Relaxed structures from a DFT study of the etch step (*O)2SiF2 + HCl(g) + NH3(g) → (*O)SiClF2 + *OH + NH3(g) (HCl breaking the Si-O back bond, with NH3 as the proton's relay; once the site has reacted with 1 HF) on amorphous SiO2 with 4.1 OH per nm²

They can include metastable forms, forms that only their symmetry keeps from distorting, and reference structures, such as a clean host or a free molecule. Many lattices were held, and may come from another functional. Learned potentials proposed many of the starting structures, and made any amorphous part.

A slab (1 Cl, 2 F, 13 H, 59 O and 29 Si atoms), relaxed in r2SCAN+rVV10 with the first 34 atoms held:
104
Lattice="12.0481 0 0 -0.1842 12.0409 0 0 0 25" pbc="T T F"
H 6.495 8.504 6
H 1.397 2.37 6.221
H 5.891 4.253 6.189
H 11.44 11.547 6.235
O 0.269 11.591 6.618
O 0.771 2.226 6.933
O 8.161 3.645 7.092
H 10.633 4.226 7.212
Si 6.606 3.958 7.436
Si 6.571 8.685 7.449
Si 0.771 0.764 7.654
O 7.192 10.182 7.744
H 2.94 4.14 7.884
Si 9.444 3.98 8.027
O 5.941 2.668 8.148
O 7.549 7.546 8.092
O 5.076 8.57 8.086
O 2.237 0.405 8.21
O 6.488 5.182 8.481
O 9.145 0.083 8.704
O 11.695 0.874 8.784
O 9.067 5.368 8.81
O 3.884 10.753 8.875
O 9.703 2.679 8.951
Si 7.654 6.183 8.968
Si 7.948 10.878 9.001
Si 3.326 0.06 9.347
Si 10.2 1.178 9.301
Si 4.285 9.267 9.312
O 8.806 9.659 9.647
O 2.968 8.441 9.835
O 6.863 11.426 10.101
O 5.329 9.28 10.562
O 2.308 11.819 10.685
Si 2.946 4.269 9.35
O 2.964 5.867 9.497
Si 5.346 2.52 9.649
O 4.48 1.151 9.659
O 4.317 3.708 9.999
O 1.717 3.569 10.181
O 7.344 6.47 10.525
Si 2.868 7.023 10.593
O 6.578 2.67 10.685
O 10.269 1.046 10.906
Si 9.27 9.523 11.196
O 1.454 6.796 11.354
O 10.818 9.901 11.391
O 4.173 7.036 11.57
Si 1.284 3.246 11.723
Si 7.149 11.528 11.71
O 11.72 3.07 11.793
O 9.017 8.038 11.751
O 9.037 3.155 11.899
Si 7.69 7.132 11.95
Si 4.99 8.412 11.921
Si 10.368 2.209 12.035
Si 7.523 2.539 11.996
O 7.782 0.959 12.143
O 8.377 10.548 12.066
Si 2.057 0.268 12.154
O 2.032 1.895 12.256
O 0.364 11.779 12.319
O 6.44 8.02 12.504
O 1.695 4.523 12.663
Si 11.639 10.414 12.678
O 5.955 11.177 12.748
Si 1.217 6.075 12.79
O 4.006 9.238 12.892
O 8.012 6.038 13.078
O 0.589 9.213 13.081
O 6.748 3.063 13.314
O 11.733 6.127 13.343
O 2.799 11.604 13.279
O 10.404 1.51 13.493
O 2.032 7.042 13.834
H 7.212 3.656 13.944
O 10.656 10.873 13.898
Si 3.442 10.287 13.991
Si 1.288 8.423 14.322
H 6.567 1.458 14.386
Si 6.099 11.234 14.398
Si 10.761 0.327 14.533
Si 8.243 6.205 14.679
O 6.692 0.66 14.928
Si 11.321 6.533 14.883
O 2.364 9.473 14.914
O 7.181 10.142 14.947
O 4.65 10.761 14.942
O 9.739 6.772 14.95
H 8.092 10.458 15.004
O 8.049 4.658 15.153
O 0.127 0.619 15.267
O 0.091 7.901 15.298
H 7.164 8.114 15.269
O 7.175 7.154 15.413
H 0.35 1.52 15.51
O 9.534 0.234 15.605
O 11.731 5.326 15.893
H 8.146 4.362 16.061
H 0.328 5.526 16.574
F 8.305 2.313 16.664
Si 8.917 0.882 16.929
F 7.621 11.991 17.517
Cl 10.344 1.132 18.334

A slab (1 Cl, 2 F, 13 H, 59 O and 29 Si atoms), relaxed in r2SCAN+rVV10 with the first 34 atoms held:
104
Lattice="12.0481 0 0 -0.1842 12.0409 0 0 0 25" pbc="T T F"
H 6.495 8.504 6
H 1.397 2.37 6.221
H 5.891 4.253 6.189
H 11.44 11.547 6.235
O 0.269 11.591 6.618
O 0.771 2.226 6.933
O 8.161 3.645 7.092
H 10.633 4.226 7.212
Si 6.606 3.958 7.436
Si 6.571 8.685 7.449
Si 0.771 0.764 7.654
O 7.192 10.182 7.744
H 2.94 4.14 7.884
Si 9.444 3.98 8.027
O 5.941 2.668 8.148
O 7.549 7.546 8.092
O 5.076 8.57 8.086
O 2.237 0.405 8.21
O 6.488 5.182 8.481
O 9.145 0.083 8.704
O 11.695 0.874 8.784
O 9.067 5.368 8.81
O 3.884 10.753 8.875
O 9.703 2.679 8.951
Si 7.654 6.183 8.968
Si 7.948 10.878 9.001
Si 3.326 0.06 9.347
Si 10.2 1.178 9.301
Si 4.285 9.267 9.312
O 8.806 9.659 9.647
O 2.968 8.441 9.835
O 6.863 11.426 10.101
O 5.329 9.28 10.562
O 2.308 11.819 10.685
Si 2.945 4.271 9.35
O 2.971 5.869 9.494
Si 5.345 2.521 9.649
O 4.482 1.15 9.66
O 4.313 3.705 10
O 1.712 3.582 10.184
O 7.345 6.47 10.526
Si 2.869 7.022 10.592
O 6.578 2.676 10.688
O 10.268 1.042 10.906
Si 9.272 9.525 11.196
O 1.454 6.793 11.35
O 10.822 9.902 11.383
O 4.172 7.038 11.572
Si 1.286 3.251 11.728
Si 7.149 11.529 11.71
O 11.723 3.062 11.805
O 9.016 8.041 11.752
O 9.044 3.15 11.907
Si 7.69 7.134 11.949
Si 4.99 8.413 11.921
Si 10.372 2.199 12.04
Si 7.525 2.542 11.997
O 7.775 0.961 12.144
O 8.383 10.553 12.066
Si 2.058 0.278 12.151
O 2.046 1.903 12.244
O 0.361 11.792 12.317
O 6.44 8.022 12.504
O 1.692 4.527 12.669
Si 11.65 10.414 12.664
Si 1.218 6.081 12.792
O 5.957 11.173 12.75
O 4.009 9.24 12.897
O 8.01 6.042 13.081
O 0.611 9.223 13.06
O 6.761 3.073 13.32
O 11.732 6.14 13.339
O 2.794 11.61 13.279
O 10.402 1.49 13.494
O 2.037 7.053 13.826
H 7.232 3.673 13.934
O 10.675 10.86 13.898
Si 3.441 10.294 13.987
Si 1.291 8.428 14.313
H 6.583 1.454 14.399
Si 6.098 11.233 14.4
Si 10.764 0.317 14.535
Si 8.245 6.236 14.68
O 6.713 0.651 14.933
Si 11.311 6.563 14.876
O 9.729 6.843 14.923
O 2.356 9.49 14.913
O 4.641 10.779 14.942
O 7.165 10.129 14.953
H 8.08 10.434 15.005
O 0.093 0.79 15.248
O 8.107 4.687 15.181
O 0.081 7.928 15.279
H 7.133 8.12 15.281
O 7.158 7.159 15.418
O 9.548 0.179 15.617
H 11.491 4.519 15.795
O 11.766 5.428 15.937
H 0.458 0.266 15.966
H 8.013 4.459 16.109
F 8.367 2.294 16.663
Si 8.941 0.851 16.937
F 7.632 11.985 17.534
Cl 10.383 1.066 18.336
